Relaxed structures from a DFT study of an O vacancy in amorphous In-Zn oxide (In:Zn = 2:1)

They can include metastable forms and reference structures, such as a clean host or a free molecule. Learned potentials proposed many of the starting structures, and made any amorphous part.

A periodic cell (In48O95Zn24, charge +2), relaxed in r2SCAN:
167
Lattice="13.0018 0 0 0 13.0018 0 0 0 13.0018" pbc="T T T"
O 3.795 3.963 0.028
O 6.812 12.957 0.032
O 6.772 5.251 0.077
In 8.815 4.784 0.323
O 4.64 7.299 0.269
Zn 2.613 2.621 0.715
Zn 12.472 3.843 0.677
In 5.629 3.441 0.839
O 7.632 2.876 1.022
O 2.213 6.085 1.067
Zn 0.323 6.627 1.23
O 9.795 12.216 1.207
O 4.459 1.66 1.357
Zn 5.943 6.416 1.384
In 2.951 8.14 1.379
O 10.76 3.122 1.604
O 12.102 10.568 1.741
O 0.049 0.738 1.817
In 10.829 1.04 1.752
O 4.739 9.388 1.828
In 7.782 12.321 1.833
Zn 10.071 10.376 1.884
Zn 4.613 11.306 1.963
O 12.732 5.09 2.129
O 9.16 5.181 2.384
O 5.07 4.726 2.53
O 1.022 8.064 2.501
O 10.396 8.539 2.562
O 3.141 12.343 2.571
O 8.745 1.039 2.732
O 2.346 2.985 2.689
In 2.955 5.062 2.739
In 8.559 3.085 2.897
O 6.86 7.056 2.976
O 6.141 11.913 2.973
Zn 12.607 12.177 2.958
Zn 0.696 1.946 3.247
O 3.641 7.171 3.174
In 12.343 9.079 3.188
In 3.598 1.275 3.292
In 11.177 4.518 3.312
In 9.07 7.127 3.347
O 8.939 11.174 3.523
In 5.204 8.531 3.681
O 11.345 0.5 3.866
O 0.376 10.818 4.067
In 6.056 5.383 4.266
In 2.361 11.597 4.334
O 12.725 3.238 4.389
In 1.96 7.793 4.441
O 3.144 9.612 4.395
O 1.714 0.705 4.478
O 9.967 3.161 4.479
O 7.388 3.817 4.487
In 9.343 12.999 4.469
O 10.404 5.96 4.725
O 2.341 5.598 4.766
O 8.69 8.338 4.981
In 6.389 11.699 5.041
O 4.522 1.752 5.058
Zn 6.248 2.406 5.083
O 12.85 8.256 5.074
Zn 9.326 10.107 5.193
O 7.301 0.716 5.277
O 5.477 7.094 5.315
O 5.845 9.619 5.38
In 0.909 4.414 5.634
In 11.441 2.108 5.68
O 4.341 11.945 5.651
Zn 11.431 7.103 5.944
O 11.002 10.859 5.943
In 9.203 4.443 6.019
O 5.236 4.546 6.104
In 12.996 10.233 6.102
O 9.884 0.838 6.299
In 7.132 8.027 6.255
O 8.023 11.169 6.28
In 3.871 9.955 6.374
O 1.69 11.497 6.438
In 3.945 6.181 6.481
O 2.733 7.956 6.482
In 1.461 0.673 6.573
Zn 4.434 0.618 6.665
O 1.632 2.834 6.651
O 12.988 5.926 6.762
O 7.979 6 6.866
O 11.024 3.792 6.964
O 12.449 0.84 7.235
In 7.967 1.017 7.28
In 10.859 12.299 7.424
O 8.031 3.201 7.484
O 10.594 7.662 7.562
In 1.165 7.327 7.85
O 0.221 9.169 7.837
O 5.984 0.416 7.911
In 6.373 4.815 7.899
O 2.987 0.975 8.027
O 2.639 5.457 8.015
O 7.723 8.677 8.152
Zn 7.988 10.796 8.174
O 5.252 6.852 8.266
O 4.615 10.166 8.294
In 2.675 3.304 8.369
In 12.064 4.933 8.431
O 8.993 12.511 8.423
In 8.987 6.878 8.689
O 4.906 3.459 8.786
Zn 12.508 1.828 9.043
O 11.462 11.108 9.02
In 11.533 8.857 9.055
Zn 5.404 11.818 9.059
O 0.425 3.557 9.217
In 8.965 3.596 9.537
O 10.287 5.244 9.48
O 2.337 8.043 9.469
In 6.082 8.738 9.471
In 5.747 1.749 9.581
O 7.598 5.306 9.593
O 12.673 6.756 9.603
Zn 3.211 9.766 9.64
O 10.664 2.111 9.705
In 3.664 6.433 9.657
O 6.91 10.819 9.845
Zn 9.513 0.58 9.896
O 7.8 1.822 9.892
In 2.606 0.559 10.128
In 0.159 11.407 10.129
O 0.456 0.539 10.218
O 2.282 11.332 10.219
O 9.998 8.005 10.274
O 4.706 0.096 10.408
O 2.731 2.713 10.393
O 12.839 9.38 10.73
O 4.517 8.941 10.837
O 4.835 5.45 10.973
Zn 4.288 3.603 11.114
Zn 1.028 3.977 11.104
O 2.059 5.762 11.129
In 1.053 7.635 11.136
Zn 6.672 5.973 11.238
O 7.055 7.882 11.19
In 11.15 6.286 11.269
O 8.889 12.84 11.499
Zn 11.011 2.675 11.614
Zn 7.45 11.51 11.627
O 5.726 2.278 11.795
O 9.134 3.36 11.775
O 11.999 4.391 11.825
In 8.891 8.579 12.025
In 7.829 1.679 12.164
O 0.294 11.59 12.321
O 2.572 0.337 12.355
In 2.432 11.123 12.386
Zn 10.385 12.035 12.387
O 11.301 0.946 12.549
Zn 3.478 5.822 12.549
In 4.759 0.381 12.645
O 9.541 6.592 12.593
O 10.36 10.042 12.571
In 0.41 0.711 12.653
O 12.529 7.427 12.653
In 5.531 9.171 12.667
O 0.908 2.786 12.808
O 1.859 9.123 12.808
In 12.429 9.635 12.846
O 7.463 10.011 12.907
O 4.449 11.236 12.922

A periodic cell (In48O95Zn24, charge +2), relaxed in HSE06:
167
Lattice="13.0018 0 0 0 13.0018 0 0 0 13.0018" pbc="T T T"
O 3.798 3.965 0.035
O 6.795 12.966 0.045
O 6.758 5.24 0.064
In 8.791 4.815 0.305
O 4.644 7.323 0.274
Zn 2.592 2.652 0.73
Zn 12.456 3.843 0.678
In 5.611 3.43 0.856
O 7.605 2.875 1.032
O 2.228 6.091 1.093
Zn 0.334 6.639 1.236
O 9.771 12.227 1.223
O 4.436 1.655 1.362
Zn 5.939 6.402 1.376
In 2.951 8.142 1.392
O 10.764 3.104 1.646
O 12.098 10.555 1.722
O 0.067 0.74 1.809
In 10.848 1.034 1.752
O 4.729 9.391 1.849
In 7.774 12.391 1.85
Zn 10.068 10.388 1.915
Zn 4.605 11.311 2
O 12.704 5.102 2.114
O 9.176 5.193 2.356
O 5.055 4.735 2.535
O 1.037 8.069 2.511
O 10.412 8.545 2.585
O 3.15 12.342 2.647
O 8.753 1.066 2.745
O 2.339 3 2.701
In 2.954 5.074 2.757
In 8.599 3.111 2.867
Zn 12.629 12.171 2.938
O 6.87 7.033 2.973
O 6.168 11.897 2.977
O 3.644 7.189 3.191
In 12.365 9.085 3.176
In 3.571 1.285 3.297
Zn 0.681 1.947 3.272
In 11.19 4.525 3.324
In 9.093 7.125 3.342
O 8.954 11.192 3.537
In 5.248 8.484 3.654
O 11.359 0.503 3.835
O 0.379 10.816 4.059
In 6.048 5.356 4.272
In 9.38 0.005 4.448
O 12.722 3.256 4.425
O 7.369 3.79 4.433
O 3.108 9.623 4.446
In 2.352 11.607 4.394
O 1.715 0.73 4.5
O 9.962 3.189 4.492
In 1.967 7.801 4.453
O 10.412 5.963 4.714
O 2.319 5.606 4.75
O 4.552 1.719 5.031
Zn 6.294 2.325 4.995
O 8.698 8.333 4.963
In 6.401 11.674 5.035
O 12.858 8.263 5.061
Zn 9.323 10.112 5.197
O 7.328 0.666 5.267
O 5.508 7.076 5.316
O 5.866 9.588 5.329
In 11.423 2.149 5.709
In 0.925 4.425 5.654
O 4.364 11.908 5.687
Zn 11.444 7.104 5.947
In 9.208 4.451 6.029
O 11.006 10.867 5.955
O 5.232 4.563 6.114
In 12.987 10.234 6.095
In 7.165 8.004 6.24
O 9.896 0.834 6.273
O 7.999 11.131 6.29
In 3.951 9.9 6.352
O 1.6 11.566 6.443
In 3.977 6.192 6.508
O 2.755 7.929 6.489
In 1.433 0.706 6.585
Zn 4.437 0.607 6.661
O 1.645 2.855 6.666
O 0 5.922 6.781
O 7.989 5.98 6.864
O 11.01 3.821 6.979
O 12.428 0.886 7.239
In 7.977 1.009 7.253
In 10.88 12.313 7.417
O 8.044 3.176 7.479
O 10.595 7.641 7.572
O 0.218 9.137 7.806
O 6.003 0.423 7.909
In 6.38 4.789 7.89
In 1.182 7.323 7.852
O 2.979 0.975 8.018
O 2.649 5.443 8.015
O 7.711 8.643 8.136
Zn 7.996 10.799 8.174
O 5.238 6.83 8.283
O 4.623 10.146 8.279
In 2.701 3.298 8.368
In 12.056 4.952 8.445
O 9.016 12.533 8.399
In 8.985 6.877 8.704
O 4.918 3.441 8.787
In 11.55 8.844 9.043
O 11.502 11.104 8.984
Zn 12.495 1.842 9.067
Zn 5.405 11.812 9.052
O 0.399 3.574 9.225
In 8.966 3.595 9.543
O 10.281 5.247 9.493
O 2.347 8.027 9.478
In 6.093 8.736 9.471
In 5.748 1.736 9.577
O 7.597 5.272 9.567
O 12.675 6.761 9.615
Zn 3.222 9.757 9.627
O 10.642 2.117 9.723
In 3.648 6.404 9.653
O 6.921 10.823 9.824
Zn 9.468 0.594 9.899
O 7.782 1.846 9.924
In 2.602 0.556 10.119
In 0.165 11.409 10.126
O 0.461 0.532 10.21
O 2.28 11.323 10.213
O 10.018 8.008 10.264
O 4.698 0.096 10.398
O 2.728 2.707 10.373
O 12.842 9.386 10.722
O 4.556 8.999 10.84
O 4.81 5.444 10.973
Zn 4.277 3.591 11.126
Zn 1.007 3.991 11.101
O 2.049 5.779 11.144
In 1.053 7.648 11.14
O 7.108 7.83 11.093
Zn 6.653 5.955 11.21
In 11.153 6.295 11.272
O 8.864 12.859 11.511
Zn 10.985 2.679 11.627
Zn 7.443 11.508 11.629
O 5.701 2.261 11.801
O 9.114 3.366 11.798
O 11.979 4.402 11.837
In 8.879 8.569 11.986
In 7.798 1.695 12.171
O 2.563 0.321 12.334
O 0.294 11.585 12.309
In 2.423 11.114 12.367
Zn 10.351 12.044 12.402
O 10.334 10.047 12.549
In 4.74 0.384 12.647
In 0.413 0.706 12.649
O 11.309 0.946 12.566
Zn 3.477 5.828 12.558
O 9.542 6.604 12.58
O 12.534 7.449 12.652
In 5.483 9.208 12.689
O 0.895 2.78 12.801
O 1.894 9.117 12.801
In 12.389 9.643 12.82
O 7.428 9.961 12.842
O 4.419 11.253 12.954

A periodic cell (In48O95Zn24), relaxed in r2SCAN:
167
Lattice="13.0018 0 0 0 13.0018 0 0 0 13.0018" pbc="T T T"
O 4.451 11.31 0.006
O 3.973 4.031 0.08
O 6.788 5.214 0.099
O 6.835 12.975 0.083
In 8.837 4.766 0.252
O 4.667 7.405 0.3
Zn 2.69 2.748 0.647
Zn 12.551 3.889 0.642
O 7.759 2.89 0.956
O 2.258 6.181 0.993
In 5.694 3.424 1.163
Zn 0.358 6.646 1.224
O 4.351 1.669 1.341
Zn 6.034 6.459 1.346
In 2.977 8.243 1.388
O 9.88 12.1 1.414
O 10.976 3.125 1.6
Zn 9.762 10.17 1.688
In 10.825 1.084 1.836
O 0.048 0.902 1.874
O 4.761 9.51 1.926
In 7.779 12.438 1.905
Zn 4.599 11.415 2.054
O 12.877 5.078 2.15
O 9.359 5.199 2.212
O 5.027 5.045 2.518
O 7.058 7.529 2.539
O 1.028 8.094 2.47
O 2.34 3.152 2.646
O 3.018 12.345 2.598
In 2.935 5.238 2.717
O 10.268 8.666 2.694
O 8.8 1.115 2.781
In 12.329 9.243 2.913
In 8.422 3.255 3.007
Zn 0.604 2.353 3.093
O 6.009 12.378 3.065
In 3.342 1.328 3.226
O 3.563 7.32 3.201
O 6.364 2.923 3.312
In 11.192 4.569 3.251
In 8.929 6.976 3.41
Zn 12.912 12.729 3.463
In 5.395 8.291 3.569
O 8.497 11.23 3.683
O 0.28 10.93 3.868
O 11.309 0.668 3.995
Zn 6.081 1.228 4.11
O 1.455 0.791 4.385
O 12.683 3.368 4.449
In 5.9 4.73 4.431
O 7.907 5.04 4.379
In 1.877 7.861 4.449
In 2.402 11.631 4.422
O 9.911 3.227 4.479
O 2.953 9.668 4.52
In 9.366 12.967 4.515
O 10.559 6.032 4.676
O 2.347 5.665 4.764
O 12.775 8.411 4.922
O 4.378 1.553 4.975
In 6.536 11.436 5.011
O 8.688 8.234 5.057
O 5.592 6.816 5.168
Zn 9.324 9.996 5.228
O 7.348 0.459 5.327
O 5.831 9.419 5.314
In 11.352 2.216 5.704
In 0.914 4.51 5.662
O 4.418 11.808 5.681
O 10.926 11.021 5.839
Zn 11.445 7.247 5.891
In 9.253 4.667 5.981
In 12.911 10.306 5.968
O 9.832 0.902 6.337
O 5.11 4.413 6.325
In 7.114 7.865 6.304
In 3.985 6.192 6.431
In 3.975 9.821 6.355
O 8.008 10.898 6.398
O 1.478 11.698 6.354
In 1.402 0.82 6.537
O 2.78 7.939 6.494
Zn 4.438 0.541 6.634
O 1.719 2.92 6.602
O 0.005 6.042 6.739
O 11.001 3.902 6.981
O 8.014 6.03 7.08
O 12.402 0.956 7.243
In 7.907 1.105 7.266
In 10.838 12.373 7.442
O 8.048 3.252 7.499
O 10.617 7.713 7.56
O 0.217 9.232 7.724
O 5.96 0.427 7.918
In 1.197 7.406 7.853
O 2.964 1.003 8.007
In 6.408 4.791 7.987
O 2.642 5.463 7.979
O 5.259 6.868 8.235
O 7.685 8.632 8.222
O 4.643 10.148 8.302
Zn 8.012 10.757 8.269
In 2.762 3.316 8.352
In 12.1 5.017 8.407
O 8.952 12.536 8.41
In 9.015 6.93 8.761
O 4.936 3.483 8.933
In 11.584 8.895 9.036
O 11.477 11.145 8.998
Zn 12.508 1.877 9.062
Zn 5.432 11.805 9.062
O 0.444 3.596 9.165
In 9.016 3.602 9.509
O 10.332 5.286 9.49
O 2.397 8.083 9.476
In 6.071 8.751 9.539
In 5.749 1.712 9.614
In 3.657 6.391 9.607
O 12.732 6.827 9.56
O 10.667 2.085 9.718
O 7.625 5.278 9.691
Zn 3.236 9.828 9.671
Zn 9.475 0.564 9.909
O 7.811 1.817 9.896
O 6.937 10.847 9.919
In 2.584 0.587 10.119
O 2.233 11.359 10.231
In 0.104 11.455 10.224
O 0.43 0.579 10.266
O 10.045 8.072 10.285
O 4.67 0.058 10.399
O 2.762 2.75 10.405
O 12.827 9.411 10.773
O 4.565 9.139 10.919
O 4.854 5.528 10.976
Zn 1.077 3.991 11.054
O 2.103 5.771 11.104
In 1.109 7.66 11.137
Zn 4.38 3.632 11.167
Zn 6.702 5.976 11.291
In 11.198 6.276 11.258
O 7.051 7.904 11.254
Zn 11.04 2.648 11.632
O 8.939 12.858 11.573
O 9.196 3.366 11.714
Zn 7.49 11.535 11.689
O 5.729 2.217 11.781
O 12.055 4.365 11.782
In 8.901 8.56 12.031
In 7.834 1.725 12.163
O 2.56 0.336 12.337
In 2.447 11.149 12.393
O 0.264 11.605 12.439
Zn 3.571 5.88 12.549
O 9.558 6.587 12.522
Zn 10.421 12.079 12.521
In 4.762 0.413 12.641
O 11.313 0.933 12.629
O 12.574 7.339 12.589
In 0.438 0.746 12.723
O 10.362 10.048 12.671
O 0.983 2.812 12.785
O 1.907 9.14 12.764
In 5.574 9.258 12.774
In 12.459 9.566 12.941
O 7.548 10.046 12.993

A periodic cell (In48O95Zn24), relaxed in HSE06:
167
Lattice="13.0018 0 0 0 13.0018 0 0 0 13.0018" pbc="T T T"
O 4.382 11.328 0.024
O 3.991 4.015 0.085
O 6.811 5.251 0.068
O 6.814 12.936 0.078
In 8.832 4.761 0.243
O 4.671 7.425 0.314
Zn 12.528 3.89 0.649
Zn 2.675 2.775 0.665
O 7.707 2.882 0.954
O 2.278 6.157 1.045
In 5.679 3.427 1.188
Zn 0.371 6.649 1.242
Zn 6.06 6.479 1.323
O 4.351 1.659 1.359
In 2.964 8.215 1.43
O 9.868 12.173 1.414
O 10.96 3.131 1.629
In 10.84 1.103 1.848
Zn 9.779 10.258 1.846
O 0.052 0.925 1.886
In 7.775 12.555 1.912
O 4.727 9.534 1.959
O 12.834 5.088 2.147
Zn 4.58 11.443 2.092
O 9.33 5.189 2.215
O 5.033 5.058 2.523
O 1.06 8.069 2.509
O 7.064 7.524 2.559
O 2.344 3.16 2.663
O 10.306 8.688 2.749
O 3.004 12.351 2.656
O 8.804 1.163 2.805
In 2.954 5.243 2.764
In 12.381 9.258 2.88
In 8.432 3.284 3.009
Zn 0.6 2.368 3.133
O 6.023 12.386 3.065
In 3.319 1.331 3.236
O 3.586 7.333 3.241
O 6.389 2.975 3.333
In 11.183 4.583 3.268
In 8.961 6.998 3.403
Zn 12.91 12.743 3.479
In 5.415 8.297 3.569
O 8.562 11.235 3.571
O 0.282 10.94 3.872
O 11.293 0.673 3.986
Zn 6.076 1.291 4.138
O 1.444 0.817 4.405
In 5.929 4.788 4.422
O 7.923 5.105 4.423
O 9.899 3.269 4.493
O 12.67 3.386 4.486
In 1.882 7.848 4.487
In 2.381 11.633 4.464
In 9.36 12.953 4.504
O 2.903 9.675 4.59
O 10.567 6.047 4.682
O 2.327 5.66 4.771
O 12.791 8.411 4.92
O 4.363 1.543 4.968
O 8.696 8.241 5.043
In 6.498 11.466 4.994
O 5.595 6.838 5.186
Zn 9.326 10.007 5.195
O 7.349 0.475 5.29
O 5.847 9.44 5.285
In 11.311 2.242 5.713
In 0.911 4.515 5.694
O 4.411 11.8 5.693
Zn 11.449 7.264 5.92
O 10.951 10.995 5.856
In 9.257 4.711 6.007
In 12.922 10.285 5.965
O 9.841 0.876 6.307
O 5.135 4.436 6.3
In 7.153 7.803 6.272
O 8.054 11.039 6.288
In 4.006 9.797 6.351
O 1.42 11.735 6.353
In 1.373 0.843 6.55
In 4.024 6.204 6.49
O 2.799 7.912 6.513
Zn 4.418 0.543 6.641
O 1.719 2.935 6.632
O 0.015 6.033 6.772
O 10.968 3.92 7.007
O 12.381 0.991 7.234
In 7.919 1.066 7.23
O 8.025 6.028 7.179
In 10.872 12.37 7.421
O 8.056 3.185 7.46
O 10.608 7.678 7.612
O 0.237 9.191 7.703
O 5.97 0.424 7.898
In 1.223 7.38 7.882
O 2.936 0.987 8.004
In 6.425 4.683 7.958
O 2.677 5.467 8.019
O 7.708 8.731 8.066
O 5.258 6.886 8.249
Zn 8.035 10.773 8.166
O 4.624 10.143 8.292
In 2.759 3.32 8.368
In 12.039 5.064 8.427
O 8.994 12.532 8.382
O 4.904 3.418 8.893
In 8.949 7.005 8.887
In 11.632 8.882 9.027
O 11.539 11.142 8.964
Zn 5.426 11.805 9.033
Zn 12.502 1.896 9.067
O 0.385 3.637 9.175
In 6.138 8.749 9.443
In 9.032 3.547 9.494
O 10.272 5.311 9.529
O 2.396 8.089 9.506
In 5.758 1.692 9.601
In 3.676 6.429 9.638
O 12.76 6.827 9.573
O 10.652 2.065 9.728
O 7.519 4.958 9.692
Zn 3.284 9.809 9.718
O 6.946 10.851 9.824
Zn 9.449 0.537 9.914
O 7.802 1.771 9.914
In 2.58 0.583 10.12
O 0.442 0.569 10.239
In 0.121 11.455 10.23
O 10.187 8.09 10.333
O 2.247 11.335 10.271
O 4.657 0.055 10.385
O 2.734 2.75 10.399
O 7.483 7.595 10.618
O 12.831 9.432 10.817
O 4.683 9.034 10.87
Zn 1.054 4.028 11.05
O 4.836 5.514 10.985
O 2.106 5.805 11.139
Zn 4.364 3.617 11.159
Zn 6.715 5.874 11.206
In 1.117 7.694 11.172
In 11.215 6.285 11.273
Zn 11.023 2.648 11.636
Zn 7.491 11.484 11.624
O 8.912 12.833 11.577
O 9.183 3.331 11.746
O 5.706 2.185 11.761
O 12.036 4.372 11.794
In 8.896 8.505 11.966
In 7.801 1.719 12.152
O 2.546 0.341 12.342
In 2.367 11.166 12.429
O 0.236 11.629 12.441
O 9.575 6.579 12.543
Zn 10.393 12.085 12.541
In 4.742 0.421 12.635
O 11.318 0.944 12.638
Zn 3.574 5.873 12.571
O 12.588 7.341 12.602
In 0.428 0.763 12.735
O 2.046 9.121 12.749
O 7.389 9.836 12.696
O 10.24 10.052 12.727
O 0.971 2.818 12.794
In 5.373 9.354 12.814
In 12.331 9.565 12.961

A periodic cell (In48O95Zn24), relaxed in r2SCAN:
167
Lattice="13.0018 0 0 0 13.0018 0 0 0 13.0018" pbc="T T T"
O 3.941 4.034 0.061
O 6.773 5.248 0.081
In 8.808 4.726 0.244
O 4.566 7.442 0.302
Zn 2.667 2.742 0.678
Zn 12.524 3.844 0.713
O 7.75 2.841 0.924
O 2.182 6.196 1.037
In 5.687 3.422 1.112
O 4.356 1.679 1.3
Zn 5.922 6.455 1.324
Zn 0.277 6.663 1.282
O 9.685 12.181 1.291
In 2.872 8.253 1.446
O 10.936 3.077 1.666
Zn 10.098 10.311 1.661
O 12.151 10.541 1.708
O 0.037 0.795 1.846
In 7.663 12.519 1.849
In 10.749 1.037 1.853
O 4.719 9.559 1.941
Zn 4.468 11.456 1.999
O 9.308 5.133 2.239
O 12.815 5.087 2.189
O 4.947 5.019 2.499
O 6.949 7.49 2.536
O 2.904 12.388 2.513
O 0.898 8.101 2.562
O 2.293 3.091 2.671
In 2.849 5.201 2.741
O 8.691 1.078 2.894
Zn 12.645 12.175 2.86
O 5.832 12.566 2.931
In 8.438 3.204 3.008
O 10.215 8.972 3.057
In 3.446 1.321 3.238
Zn 0.634 2.041 3.246
O 3.511 7.33 3.206
O 6.375 2.952 3.269
In 11.188 4.516 3.317
In 12.297 9.191 3.325
In 8.716 6.761 3.486
O 8.124 11.176 3.531
In 5.332 8.341 3.606
O 11.21 0.208 3.791
Zn 6.202 1.295 4.165
O 0.29 10.92 4.152
In 5.813 4.691 4.411
In 2.294 11.675 4.364
O 1.635 0.787 4.482
O 9.914 3.21 4.521
O 12.678 3.248 4.478
O 7.84 4.986 4.466
In 1.892 7.911 4.516
O 3.014 9.717 4.452
In 9.296 12.763 4.548
Zn 9.176 9.746 4.588
O 10.531 6.024 4.713
In 6.316 11.456 4.738
O 2.305 5.678 4.787
O 4.493 1.699 4.965
O 8.441 8.082 5.014
O 5.505 6.812 5.121
O 12.844 8.417 5.221
O 7.303 0.257 5.377
O 5.823 9.501 5.373
O 4.419 11.927 5.588
In 0.888 4.474 5.66
In 11.338 2.224 5.814
In 9.222 4.654 6.046
Zn 11.441 7.188 5.994
O 9.32 11.024 6.033
O 9.876 0.859 6.288
O 5.078 4.442 6.331
In 12.973 10.499 6.276
In 6.96 7.756 6.363
In 3.827 10.02 6.38
In 3.952 6.226 6.45
O 2.775 8.005 6.518
O 1.806 11.611 6.482
Zn 4.47 0.644 6.592
In 1.478 0.813 6.582
O 1.773 2.961 6.636
O 0.016 5.995 6.8
O 10.95 3.912 7.067
O 12.483 1.016 7.208
O 8.009 6.04 7.198
In 10.886 12.111 7.209
In 7.957 1.082 7.254
O 8.047 3.216 7.405
O 10.609 7.667 7.653
O 5.976 0.489 7.877
In 1.219 7.392 7.896
O 0.317 9.261 7.921
O 3.03 1.05 8.02
In 6.405 4.715 7.961
O 7.753 8.866 7.975
Zn 8.315 10.697 7.98
O 2.697 5.561 8.069
O 5.344 6.976 8.145
O 4.63 10.227 8.287
O 8.982 12.463 8.277
In 2.739 3.391 8.4
In 12.058 5.048 8.475
O 4.895 3.498 8.943
In 8.954 6.977 8.899
Zn 12.525 1.882 9.019
Zn 5.497 11.872 8.982
In 11.599 8.903 9.077
O 11.336 11.138 9.141
O 0.421 3.63 9.207
In 6.198 8.885 9.417
In 9.056 3.53 9.469
O 2.41 8.12 9.529
In 5.771 1.747 9.588
O 10.273 5.298 9.56
In 3.779 6.561 9.639
O 12.743 6.801 9.625
O 10.684 2.041 9.709
O 7.524 4.945 9.706
Zn 3.295 9.843 9.694
O 7.004 10.892 9.744
Zn 9.555 0.447 9.798
O 7.849 1.733 9.799
In 2.608 0.612 10.099
In 0.128 11.466 10.107
O 0.463 0.59 10.205
O 2.266 11.367 10.229
O 4.699 0.085 10.379
O 2.741 2.778 10.433
O 10.188 8.057 10.369
O 7.491 7.606 10.55
O 4.68 8.978 10.833
O 12.918 9.419 10.763
O 4.856 5.575 11
Zn 4.373 3.671 11.142
Zn 1.072 4.014 11.088
O 2.101 5.796 11.14
Zn 6.739 5.888 11.21
In 1.098 7.646 11.162
In 11.197 6.285 11.319
Zn 7.48 11.501 11.543
O 8.93 12.82 11.466
Zn 11.042 2.648 11.616
O 5.759 2.257 11.75
O 9.197 3.33 11.706
O 12.028 4.385 11.853
In 8.889 8.513 11.967
In 7.854 1.685 12.084
O 2.553 0.379 12.321
O 0.234 11.666 12.312
In 2.366 11.221 12.39
Zn 10.39 12.084 12.454
In 4.755 0.444 12.586
O 11.279 0.94 12.622
Zn 3.508 5.88 12.574
O 9.539 6.579 12.59
O 7.387 9.848 12.634
In 0.403 0.774 12.689
O 12.543 7.449 12.673
O 10.332 10.023 12.653
O 0.955 2.825 12.808
In 5.373 9.336 12.799
In 12.47 9.658 12.829
O 1.856 9.219 12.854
O 4.388 11.308 12.947
O 6.805 12.917 12.963

A periodic cell (In48O95Zn24), relaxed in HSE06:
167
Lattice="13.0018 0 0 0 13.0018 0 0 0 13.0018" pbc="T T T"
O 3.951 4.035 0.077
O 6.768 5.257 0.065
In 8.78 4.74 0.241
O 4.564 7.457 0.301
Zn 2.651 2.771 0.695
Zn 12.496 3.839 0.714
O 7.71 2.846 0.919
In 5.67 3.413 1.139
O 2.196 6.194 1.071
O 4.34 1.675 1.311
Zn 5.915 6.449 1.308
Zn 0.289 6.676 1.294
O 9.673 12.182 1.273
In 2.879 8.251 1.453
O 10.935 3.046 1.707
Zn 10.145 10.33 1.662
O 12.197 10.528 1.684
O 0.054 0.801 1.849
In 10.761 1.012 1.842
In 7.667 12.524 1.838
O 4.729 9.555 1.945
Zn 4.456 11.454 2.012
O 9.282 5.105 2.239
O 12.751 5.106 2.166
O 4.947 5.013 2.522
O 6.954 7.456 2.537
O 0.921 8.107 2.573
O 2.916 12.386 2.582
O 2.287 3.112 2.682
In 2.865 5.214 2.764
Zn 12.677 12.164 2.849
O 8.691 1.075 2.874
O 5.85 12.553 2.922
In 8.453 3.181 2.994
O 10.271 9.038 3.091
In 3.411 1.332 3.245
O 3.525 7.351 3.219
Zn 0.616 2.056 3.269
O 6.399 2.967 3.283
In 11.178 4.509 3.329
In 12.337 9.213 3.329
In 8.699 6.717 3.501
O 8.127 11.191 3.522
In 5.36 8.325 3.591
O 11.184 0.129 3.729
Zn 6.186 1.287 4.133
O 0.317 10.92 4.156
In 5.829 4.696 4.415
In 2.301 11.691 4.422
O 1.625 0.815 4.493
O 9.903 3.215 4.532
O 12.665 3.271 4.513
O 7.841 4.991 4.494
In 1.905 7.92 4.527
O 2.995 9.729 4.503
In 9.293 12.763 4.526
Zn 9.165 9.748 4.582
O 10.521 6.015 4.715
In 6.332 11.468 4.726
O 2.295 5.683 4.779
O 4.487 1.668 4.947
O 8.438 8.07 4.987
O 5.516 6.821 5.136
O 12.865 8.412 5.212
O 5.851 9.502 5.326
O 7.305 0.27 5.356
O 4.446 11.9 5.615
In 0.9 4.486 5.675
In 11.318 2.266 5.861
Zn 11.457 7.192 5.986
In 9.213 4.654 6.057
O 9.231 11.021 6.05
O 9.891 0.845 6.249
O 5.101 4.454 6.324
In 12.969 10.529 6.283
In 6.989 7.735 6.353
In 3.91 9.971 6.357
In 3.976 6.224 6.469
O 2.797 7.98 6.521
O 1.756 11.688 6.492
Zn 4.473 0.634 6.594
In 1.455 0.85 6.586
O 1.79 2.986 6.645
O 0.023 5.989 6.82
O 10.928 3.947 7.081
In 7.967 1.076 7.217
O 12.482 1.086 7.208
O 8.017 6.033 7.223
In 10.864 12.077 7.185
O 8.055 3.195 7.414
O 10.619 7.69 7.651
O 5.996 0.492 7.874
In 1.226 7.397 7.885
O 0.322 9.248 7.898
Zn 8.296 10.71 7.936
O 3.021 1.06 8.013
In 6.409 4.697 7.965
O 7.727 8.855 7.958
O 2.704 5.543 8.063
O 5.33 6.943 8.161
O 4.638 10.208 8.271
O 8.995 12.493 8.263
In 2.764 3.38 8.397
In 12.049 5.059 8.491
O 4.9 3.471 8.923
In 8.982 7.005 8.885
Zn 12.513 1.888 9.035
Zn 5.495 11.867 8.975
In 11.617 8.914 9.076
O 11.353 11.122 9.147
O 0.391 3.643 9.22
In 6.215 8.884 9.426
In 9.045 3.535 9.494
O 2.416 8.094 9.529
In 5.774 1.736 9.583
O 10.256 5.312 9.566
In 3.763 6.529 9.628
O 12.738 6.801 9.628
O 10.664 2.06 9.72
O 7.487 4.886 9.716
Zn 3.297 9.825 9.672
O 7.016 10.891 9.712
Zn 9.519 0.47 9.799
O 7.833 1.749 9.843
In 2.607 0.612 10.088
In 0.134 11.471 10.101
O 0.477 0.58 10.184
O 2.267 11.354 10.215
O 4.69 0.083 10.365
O 2.739 2.778 10.418
O 10.206 8.064 10.369
O 7.518 7.592 10.517
O 4.706 9.017 10.829
O 12.942 9.42 10.759
O 4.834 5.569 10.996
Zn 1.06 4.014 11.085
In 1.09 7.64 11.149
Zn 4.368 3.66 11.154
O 2.091 5.803 11.157
Zn 6.723 5.886 11.184
In 11.193 6.288 11.326
Zn 7.483 11.496 11.527
O 8.918 12.829 11.471
Zn 11.023 2.645 11.626
O 5.729 2.233 11.742
O 9.183 3.33 11.737
O 12.006 4.392 11.862
In 8.9 8.507 11.954
In 7.823 1.694 12.088
O 2.552 0.363 12.305
O 0.248 11.666 12.294
In 2.369 11.208 12.357
Zn 10.379 12.084 12.444
In 4.742 0.444 12.587
O 11.301 0.934 12.627
Zn 3.501 5.88 12.581
O 9.537 6.582 12.589
O 7.375 9.821 12.586
In 0.416 0.765 12.702
O 12.555 7.454 12.667
O 10.342 10.013 12.653
O 0.943 2.817 12.808
In 5.36 9.35 12.8
In 12.479 9.656 12.81
O 1.879 9.22 12.858
O 4.371 11.314 12.961
O 6.793 12.92 12.965
